Crystal record: CdPSeS2 (C2/m)

This crystal was built from ZnPSeS2 (C2/m; itself a constructed crystal) by replacing Zn by Cd.

The geometry is from HSE06+D3 (VASP, 450 eV cutoff) under symmetry constraints. Values from r2SCAN+D3(BJ) (our DFT code) and the machine-learned potential PET-OMAD-S+D3(BJ) follow a separate relaxation.

Computing times, on virtual CPUs of a shared AMD EPYC server
Method | k-points | One run
HSE06+D3 (VASP) | 2×2×2 | not given
r2SCAN+D3(BJ) (our DFT code) | 5×5×4 | 70 s on 1 CPU
r2SCAN+D4 (VASP) | 5×5×4 | not given
LMBJ (VASP) | 5×5×4 | not given
DD-PBE0 (our DFT code) | 3×3×2 | 57 s on 1 CPU
HSE06+BSE (VASP) | 5×5×4 | not given
PET-OMAD-S+D3(BJ) | n/a | under 1 s on 1 CPU
One run is the wall time to compute the 10-atom cell from scratch, at fixed geometry with those k-points, plus any analysis of its bands, orbitals and charges, which differs between methods. One run of DD-PBE0 (our DFT code) leaves out the run for its permittivity. Semilocal runs correct the energies, forces and stresses of HSE06+D3 (VASP) for a coarse k-mesh, and a single run's time leaves them out. The time of a method with +BSE in its name includes its semilocal bands and screening, but not the run whose gap it borrows.

The formation energy's elemental references include orthorhombic P and the S8 molecule. HSE06+D3 (VASP): In tests on layered crystals, this functional mostly had a layer's own lattice within 1%, but put the layers 2 to 3% too far apart. The HSE06+D3 k-mesh is coarse, which can put its gap about 0.1 eV off.

The crystal is monoclinic (C2/m). Its primitive cell in POSCAR format:
CdPSeS2
1.0
3.1959 -5.4226 0.0067
3.1959 5.4226 0.0067
-2.0809 0 6.869
P S Cd Se
2 4 2 2
Direct
0.4415 0.4415 0.8379
0.5585 0.5585 0.1621
0.8892 0.5783 0.2435
0.1108 0.4217 0.7565
0.4217 0.1108 0.7565
0.5783 0.8892 0.2435
0.8321 0.1679 0
0.1679 0.8321 0
0.2641 0.2641 0.2594
0.7359 0.7359 0.7406

Property | Method and value
Band gap (eV) | HSE06+D3 gives 2.62, r2SCAN+D3(BJ) gives 2.03
Formation energy (eV/atom) | r2SCAN+D3(BJ) gives −0.544, PET-OMAD-S+D3(BJ) gives −0.425
Volume per atom (Å³) | HSE06+D3 gives 23.82, r2SCAN+D3(BJ) gives 23.28, PET-OMAD-S+D3(BJ) gives 21.34
Harmonic-mean electron mass (m_e) | r2SCAN+D3(BJ) gives 0.265

In HSE06+D3 the gap is indirect. rVV10 in our DFT code disagrees on the band gap, giving 1.22 eV. Local-orbital LDA in the program GPAW disagrees on the band gap, giving 1.30 eV. Excitons were added by the Bethe-Salpeter equation (HSE06+BSE, in VASP), on r2SCAN bands moved rigidly to the gap of HSE06+D3. The equation's k-mesh and limited bands can put its refractive index 5% off, or 10% near the absorption edge. HSE06's gap is often 1 to 3 eV too narrow in a wide-gap crystal, and about 1 eV in a thin film, which puts the excitons too low by as much, and an index up to 15% too high. In HSE06+BSE, the mean refractive index at 589 nm is 2.72.

At 0 K, HSE06+D3 finds no imaginary vibration at the zone centre, though PET-OMAD-S+D3(BJ) finds a vibration that is very soft or unstable.